Relaxed structures: P63/mmc Mg(0001) on C2/c Pd5B2(11-1)

11 cells of Mg(0001) on 2 of Pd5B2(11-1), with [14-50] along [112]; the film is strained by +3.0% and −0.9% in the plane and −0.4% along its normal. The learned potential PET-MAD placed the film on the substrate, for up to three pairs of terminations. DFT then relaxed up to 6 Å on each side of the interface, with the rest of the substrate held and the rest of the film rigid, and the same atoms of each slab alone.

The interface (B32Mg55Pd80), relaxed in r2SCAN+rVV10:
167
Lattice="-4.446 6.9812 0 -9.299 -6.9812 0 0 0 40.32" pbc="T T F"
Pd -11.782 -1.478 7.423
Pd -4.91 -1.478 7.423
Pd -9.152 -6.321 7.675
Pd -6.725 0.66 7.675
Pd -9.911 -3.451 7.896
Pd -7.484 3.53 7.896
B -5.671 -3.406 8.049
Pd -9.383 1.505 8.041
Pd -2.511 1.505 8.041
B -3.245 3.575 8.049
B -11.252 0.448 8.27
B -4.38 0.447 8.27
Pd -7.373 -4.503 8.523
Pd -4.946 2.478 8.523
Pd -7.29 -1.821 8.827
Pd -4.864 5.161 8.827
Pd -9.782 -0.914 9.333
Pd -2.909 -0.914 9.333
B -7.942 0.284 9.277
B -1.069 0.284 9.277
B -8.883 -3.004 9.603
B -6.456 3.977 9.603
Pd -11.78 -2.896 9.863
Pd -4.907 -2.896 9.863
Pd -12.298 -0.042 9.985
Pd -5.425 -0.042 9.985
Pd -9.712 -4.922 10.269
Pd -7.285 2.059 10.269
Pd -9.983 1.417 10.84
Pd -3.111 1.417 10.84
Pd -7.383 -3.453 11.144
Pd -4.957 3.529 11.144
B -10.8 -0.511 11.436
Pd -7.9 -0.494 11.361
B -3.928 -0.511 11.436
Pd -1.028 -0.494 11.361
Pd -9.838 -2.525 11.711
Pd -7.412 4.456 11.711
B -9.379 3.232 11.797
B -2.506 3.232 11.797
Pd -12.373 -1.678 12.286
Pd -5.501 -1.678 12.286
Pd -7.925 -5.877 12.454
Pd -5.498 1.104 12.454
B -8.458 -3.836 12.945
B -6.032 3.145 12.945
Pd -10.423 -4.994 12.995
Pd -7.996 1.987 12.995
Pd -9.957 -0.059 13.312
B -7.074 -0.068 13.289
Pd -3.085 -0.059 13.312
B -0.201 -0.068 13.289
Pd -6.054 -4.12 13.525
Pd -3.627 2.861 13.525
Pd -7.88 -2.005 13.849
Pd -5.454 4.976 13.849
Pd -10.606 -2.634 14.447
Pd -3.733 -2.634 14.447
Pd -12.432 -0.519 14.771
Pd -5.56 -0.519 14.771
Pd -8.529 -4.58 14.984
B -8.986 2.41 15.006
Pd -6.102 2.401 14.984
B -2.113 2.41 15.006
Pd -8.063 0.355 15.301
Pd -1.19 0.355 15.301
B -10.028 -0.803 15.351
B -3.155 -0.803 15.351
Pd -10.558 1.24 15.827
Pd -3.689 1.229 15.811
Pd -6.131 -2.975 16.025
Pd -3.672 4.031 16.052
B -6.711 -0.931 16.505
B -4.263 6.097 16.515
Pd -8.64 -2.1 16.572
Pd -6.197 4.905 16.564
Pd -10.584 -4.173 16.891
B -7.678 -4.158 16.871
Pd -8.182 2.847 16.933
B -5.279 2.868 16.853
Pd -4.259 -1.245 17.142
Pd -11.101 -1.136 17.192
Pd -6.091 0.892 17.421
Pd -8.493 -6.072 17.503
Pd -8.787 0.216 18.088
Pd -1.965 0.239 18.076
Pd -3.806 2.313 18.306
Pd -10.595 2.344 18.358
Pd -6.675 -1.742 18.507
Pd -4.266 5.309 18.502
B -9.569 -1.705 18.61
B -2.857 -1.699 18.628
Pd -6.259 3.33 18.836
Pd -8.666 -3.691 18.874
B -1.342 2.078 18.942
B -8.325 2.093 18.964
Pd -11.192 -2.894 19.304
Pd -4.536 -0.246 19.725
Pd -4.221 -2.963 19.797
B -7.191 -5.335 19.991
B -4.823 1.859 20.093
Pd -6.819 1.018 20.164
Pd -9.269 -5.96 20.282
Pd -8.621 -1.294 20.541
Pd -1.917 -1.237 20.505
B -6.425 -1.116 20.477
Pd -11.518 -0.493 20.512
B -4.261 5.927 20.495
Pd -9.527 1.395 20.7
Pd -2.648 1.562 20.654
Pd -4.203 3.817 20.836
Pd -6.706 -3.338 20.861
Mg -10.2 -3.508 21.647
Mg -6.671 3.435 21.708
Mg -4.335 -1.143 22.17
Mg -7.725 -5.435 22.459
Mg -1.382 0.344 22.611
Mg -9.944 -0.464 22.714
Mg -7.16 0.593 22.655
Mg -4.095 2.029 22.769
Mg -9.445 2.873 22.781
Mg -3.456 5.29 22.774
Mg -7.542 -2.287 22.944
Mg -2.614 -1.31 25.012
Mg -7.488 2.542 25.114
Mg -8.541 -3.903 25.214
Mg -10.927 -1.986 25.213
Mg -13.389 -0.017 25.225
Mg -5.11 0.538 25.162
Mg -2.158 1.888 25.21
Mg -5.545 -2.521 25.286
Mg -8.071 -0.64 25.341
Mg -10.486 1.267 25.252
Mg -4.619 3.792 25.253
Mg -7.89 -5.558 27.792
Mg -10.352 -3.654 27.792
Mg -7.412 -2.385 27.792
Mg -4.472 -1.115 27.792
Mg -9.874 -0.481 27.792
Mg -1.532 0.154 27.792
Mg -6.934 0.788 27.792
Mg -3.994 2.058 27.792
Mg -9.396 2.692 27.792
Mg -6.456 3.962 27.792
Mg -3.516 5.231 27.792
Mg -8.52 -3.828 30.375
Mg -5.58 -2.559 30.375
Mg -10.982 -1.924 30.375
Mg -2.64 -1.29 30.375
Mg -8.042 -0.655 30.375
Mg -13.444 -0.02 30.375
Mg -5.102 0.615 30.375
Mg -10.504 1.249 30.375
Mg -2.162 1.884 30.375
Mg -7.564 2.518 30.375
Mg -4.624 3.788 30.375
Mg -7.89 -5.556 32.977
Mg -10.352 -3.652 32.977
Mg -7.412 -2.383 32.977
Mg -4.472 -1.114 32.977
Mg -9.874 -0.479 32.977
Mg -1.531 0.155 32.977
Mg -6.934 0.79 32.977
Mg -3.993 2.059 32.977
Mg -9.396 2.694 32.977
Mg -6.456 3.963 32.977
Mg -3.515 5.233 32.977

The strained slab of P63/mmc Mg(0001) alone (Mg55), relaxed in r2SCAN+rVV10:
55
Lattice="-4.446 6.9812 0 -9.299 -6.9812 0 0 0 24" pbc="T T F"
Mg -7.888 -5.576 6.82
Mg -10.35 -3.67 6.823
Mg -7.408 -2.404 6.819
Mg -4.469 -1.134 6.818
Mg -9.871 -0.498 6.822
Mg -1.53 0.137 6.823
Mg -6.93 0.77 6.82
Mg -3.99 2.042 6.817
Mg -9.392 2.675 6.821
Mg -6.453 3.944 6.818
Mg -3.514 5.214 6.816
Mg -8.511 -3.842 9.421
Mg -5.57 -2.572 9.422
Mg -10.975 -1.939 9.422
Mg -2.631 -1.307 9.422
Mg -8.034 -0.67 9.421
Mg -13.435 -0.038 9.423
Mg -5.089 0.6 9.421
Mg -10.495 1.238 9.422
Mg -2.15 1.869 9.422
Mg -7.555 2.503 9.421
Mg -4.614 3.772 9.421
Mg -7.889 -5.58 11.998
Mg -10.351 -3.676 11.998
Mg -7.411 -2.406 11.998
Mg -4.471 -1.137 11.998
Mg -9.873 -0.502 11.998
Mg -1.53 0.132 11.998
Mg -6.933 0.767 11.998
Mg -3.993 2.036 11.998
Mg -9.395 2.671 11.998
Mg -6.455 3.94 11.998
Mg -3.514 5.209 11.998
Mg -8.519 -3.85 14.582
Mg -5.579 -2.58 14.582
Mg -10.981 -1.946 14.582
Mg -2.639 -1.311 14.582
Mg -8.041 -0.676 14.582
Mg -13.443 -0.042 14.582
Mg -5.101 0.593 14.582
Mg -10.503 1.228 14.582
Mg -2.16 1.862 14.582
Mg -7.563 2.497 14.582
Mg -4.622 3.766 14.582
Mg -7.889 -5.578 17.184
Mg -10.351 -3.674 17.184
Mg -7.411 -2.405 17.184
Mg -4.47 -1.135 17.184
Mg -9.873 -0.501 17.184
Mg -1.53 0.134 17.184
Mg -6.932 0.769 17.184
Mg -3.992 2.038 17.184
Mg -9.395 2.672 17.184
Mg -6.454 3.942 17.184
Mg -3.514 5.211 17.184
